Relaxed structures: Fd-3m TiW(100) [bcc (100)] on Pbam Y4C5(010)

6 cells of TiW(100) on 5 of Y4C5(010), with [03-1] along [10-2]; the film is strained by +1.7% and −2.0% in the plane and +0.3% along its normal. The learned potential PET-MAD placed the film on the substrate, for up to three pairs of terminations. DFT then relaxed up to 6 Å on each side of the interface, with the rest of the substrate held and the rest of the film rigid, and the same atoms of each slab alone.

The interface (50 C, 48 Ti, 48 W and 40 Y atoms), relaxed in r2SCAN+rVV10:
186
Lattice="-7.3226 6.5671 0 -10.9839 -6.5671 0 0 0 35.84" pbc="T T F"
Y -16.48 -1.56 6.508
Y -12.819 -1.56 6.508
Y -9.158 -1.56 6.508
Y -5.496 -1.56 6.508
Y -9.158 5.007 6.508
C -14.648 -0.076 7.007
C -10.987 -0.076 7.007
C -7.325 -0.076 7.007
C -3.664 -0.076 7.007
C -7.325 6.491 7.007
Y -9.154 -4.989 7.394
Y -12.815 1.578 7.394
Y -9.154 1.578 7.394
Y -5.492 1.578 7.394
Y -1.831 1.578 7.394
C -12.816 -2.556 8.708
C -9.154 -2.556 8.708
C -5.493 -2.556 8.708
C -9.154 4.011 8.708
C -5.493 4.011 8.708
Y -14.644 -0.709 9.328
Y -10.983 -0.709 9.328
Y -7.322 -0.709 9.328
Y -3.66 -0.709 9.328
Y -7.321 5.858 9.328
C -16.475 0.958 9.672
C -12.814 0.958 9.672
C -9.153 0.958 9.672
C -5.491 0.958 9.672
C -1.83 0.958 9.672
C -12.817 -2.372 10.035
C -9.155 -2.372 10.035
C -5.494 -2.372 10.035
C -9.155 4.195 10.035
C -5.494 4.195 10.035
Y -10.984 -3.991 10.495
Y -7.322 -3.991 10.495
Y -10.984 2.576 10.495
Y -7.322 2.576 10.495
Y -3.661 2.576 10.495
C -16.478 0.661 10.973
C -12.817 0.661 10.973
C -9.156 0.661 10.973
C -5.495 0.661 10.973
C -1.833 0.661 10.973
Y -12.818 -1.72 12.371
Y -9.156 -1.726 12.368
Y -5.518 -1.704 12.356
Y -5.486 4.834 12.373
Y -9.143 4.903 12.354
C -10.984 3.321 12.784
C -10.961 -3.396 12.927
C -7.367 -3.382 12.896
C -3.705 3.182 12.945
C -7.273 3.257 12.872
Y -9.169 -4.995 13.25
Y -5.514 1.58 13.236
Y -9.162 1.679 13.237
Y -12.802 1.673 13.266
Y -12.822 -4.912 13.383
C -12.827 -0.794 14.673
C -9.185 -0.71 14.653
C -5.527 -0.604 14.703
C -1.813 -0.74 14.833
C -16.525 -0.659 14.891
Y -10.942 4.012 15.108
Y -7.35 4.027 15.198
Y -7.306 -2.556 15.276
Y -14.636 -2.535 15.254
Y -10.968 -2.478 15.252
C -9.19 2.362 15.436
C -12.753 2.356 15.503
C -12.959 -4.179 15.861
C -5.444 -1.054 16.01
C -9.146 -0.943 15.997
C -12.841 -0.822 16.026
Y -14.692 0.725 16.039
Y -7.405 0.684 15.994
Y -3.741 0.638 16.087
Y -10.977 0.745 16.091
Y -11.023 -5.804 16.224
C -16.408 -1.033 16.22
C -1.8 -0.904 16.199
C -5.856 2.28 16.603
C -8.902 -4.226 16.77
C -9.136 2.422 16.788
C -13.076 2.585 16.789
C -12.252 -3.656 16.907
C -5.032 2.835 17.614
C -9.201 -3.271 17.788
Ti -5.063 -1.928 17.805
Ti -8.933 -1.157 18.006
Ti -12.87 -0.635 18.044
W -15.811 -1.6 18.089
Ti -7.338 3.116 18.136
W -1.639 -0.751 18.236
Ti -2.927 2.522 18.171
W -7.097 -3.816 18.308
W -5.722 0.755 18.354
Ti -9.489 -5.407 18.517
W -11.278 -2.938 18.471
W -9.91 1.654 18.567
W -3.676 0.003 19.762
Ti -14.828 0.454 19.808
W -12.236 2.155 19.844
Ti -9.611 3.845 19.796
W -6.797 5.415 19.808
Ti -11.923 -5.072 19.853
Ti -6.506 -1.602 19.874
Ti -10.777 -0.575 19.929
W -7.877 1.071 19.912
Ti -5.186 2.816 19.887
W -13.465 -2.262 20.008
W -9.149 -3.278 20.081
Ti -6.986 -3.864 21.447
W -4.332 -2.191 21.419
Ti -1.599 -0.579 21.403
Ti -5.769 0.551 21.42
Ti -10.13 1.638 21.434
W -9.777 -5.515 21.483
Ti -15.654 -1.627 21.458
W -8.563 -1.099 21.503
W -12.837 -0.029 21.479
W -3.072 2.156 21.465
W -7.367 3.293 21.455
Ti -11.299 -2.808 21.553
W -6.417 -1.652 23.048
Ti -3.685 -0.022 23.041
Ti -7.949 1.104 23.046
Ti -12.218 2.182 23.046
W -9.504 3.821 23.029
Ti -6.764 5.446 23.04
W -11.936 -4.973 23.074
Ti -9.144 -3.307 23.065
Ti -13.467 -2.208 23.065
W -10.707 -0.56 23.074
W -14.968 0.522 23.059
W -5.225 2.725 23.052
Ti -9.791 -5.492 24.642
W -7.045 -3.85 24.642
W -11.316 -2.756 24.642
Ti -4.299 -2.208 24.642
W -15.588 -1.661 24.642
Ti -8.57 -1.114 24.642
W -1.553 -0.567 24.642
Ti -12.842 -0.019 24.642
W -5.824 0.528 24.642
W -10.096 1.623 24.642
Ti -3.078 2.17 24.642
Ti -7.35 3.264 24.642
W -9.181 -3.304 26.216
W -13.453 -2.209 26.216
W -3.69 -0.02 26.216
W -7.961 1.074 26.216
W -12.232 2.169 26.216
W -6.741 5.452 26.216
Ti -11.928 -4.946 26.251
Ti -6.436 -1.663 26.251
Ti -10.707 -0.568 26.251
Ti -14.979 0.527 26.251
Ti -5.215 2.716 26.251
Ti -9.487 3.81 26.251
W -9.791 -5.494 27.826
Ti -7.046 -3.853 27.847
Ti -11.318 -2.759 27.847
W -4.299 -2.21 27.826
Ti -15.589 -1.664 27.847
W -8.57 -1.115 27.826
Ti -1.554 -0.569 27.847
W -12.842 -0.021 27.826
Ti -5.826 0.525 27.847
Ti -10.098 1.619 27.847
W -3.078 2.168 27.826
W -7.35 3.263 27.826
W -11.923 -4.949 29.188
W -6.431 -1.666 29.188
W -10.702 -0.571 29.188
W -14.974 0.523 29.188
W -5.21 2.712 29.188
W -9.482 3.807 29.188
Ti -9.186 -3.298 29.432
Ti -13.458 -2.203 29.432
Ti -3.694 -0.014 29.432
Ti -7.966 1.081 29.432
Ti -12.237 2.175 29.432
Ti -6.745 5.459 29.432

The strained slab of Fd-3m TiW(100) [bcc (100)] alone (48 Ti and 48 W atoms), relaxed in r2SCAN+rVV10:
96
Lattice="-7.3226 6.5671 0 -10.9839 -6.5671 0 0 0 25.6" pbc="T T F"
Ti -9.829 -5.522 7.278
Ti -4.337 -2.239 7.278
Ti -8.609 -1.144 7.278
Ti -12.88 -0.051 7.278
Ti -3.117 2.139 7.278
Ti -7.388 3.233 7.278
W -7.08 -3.881 7.504
W -11.352 -2.786 7.504
W -15.623 -1.692 7.504
W -1.589 -0.598 7.504
W -5.86 0.497 7.504
W -10.131 1.591 7.504
Ti -11.963 -4.976 8.784
W -9.216 -3.334 8.836
W -13.488 -2.24 8.837
Ti -6.471 -1.692 8.784
Ti -10.743 -0.598 8.784
W -3.724 -0.051 8.836
Ti -15.014 0.497 8.784
W -7.996 1.044 8.836
W -12.268 2.139 8.836
Ti -5.251 2.686 8.784
Ti -9.522 3.78 8.784
W -6.776 5.422 8.836
W -9.826 -5.523 10.407
Ti -7.08 -3.881 10.38
Ti -11.352 -2.787 10.381
W -4.334 -2.24 10.407
Ti -15.624 -1.692 10.381
W -8.606 -1.145 10.407
Ti -1.588 -0.598 10.381
W -12.877 -0.05 10.407
Ti -5.86 0.497 10.381
Ti -10.131 1.591 10.381
W -3.114 2.139 10.407
W -7.385 3.233 10.407
W -11.962 -4.976 12.008
Ti -9.215 -3.334 12.017
Ti -13.487 -2.239 12.017
W -6.47 -1.692 12.007
W -10.741 -0.598 12.008
Ti -3.723 -0.05 12.017
W -15.013 0.497 12.007
Ti -7.995 1.044 12.017
Ti -12.266 2.139 12.017
W -5.249 2.686 12.008
W -9.521 3.78 12.008
Ti -6.774 5.422 12.017
Ti -9.826 -5.523 13.589
W -7.08 -3.881 13.589
W -11.351 -2.787 13.589
Ti -4.334 -2.239 13.589
W -15.623 -1.692 13.589
Ti -8.605 -1.145 13.589
W -1.588 -0.598 13.589
Ti -12.877 -0.05 13.589
W -5.859 0.497 13.589
W -10.131 1.592 13.589
Ti -3.114 2.139 13.589
Ti -7.385 3.233 13.589
Ti -11.963 -4.977 15.198
W -9.217 -3.335 15.163
W -13.488 -2.241 15.163
Ti -6.471 -1.694 15.198
Ti -10.743 -0.599 15.198
W -3.725 -0.052 15.163
Ti -15.014 0.495 15.198
W -7.996 1.043 15.163
W -12.268 2.137 15.163
Ti -5.25 2.684 15.198
Ti -9.522 3.779 15.198
W -6.776 5.421 15.163
W -9.826 -5.525 16.773
Ti -7.082 -3.884 16.794
Ti -11.353 -2.79 16.794
W -4.334 -2.241 16.773
Ti -15.625 -1.695 16.794
W -8.606 -1.147 16.773
Ti -1.59 -0.601 16.794
W -12.877 -0.052 16.773
Ti -5.861 0.494 16.794
Ti -10.133 1.588 16.794
W -3.114 2.137 16.773
W -7.385 3.231 16.773
W -11.958 -4.98 18.135
W -6.466 -1.697 18.135
W -10.738 -0.602 18.135
W -15.009 0.492 18.135
W -5.245 2.681 18.135
W -9.517 3.776 18.135
Ti -9.222 -3.329 18.379
Ti -13.493 -2.234 18.379
Ti -3.729 -0.045 18.379
Ti -8.001 1.049 18.379
Ti -12.273 2.144 18.379
Ti -6.781 5.428 18.379
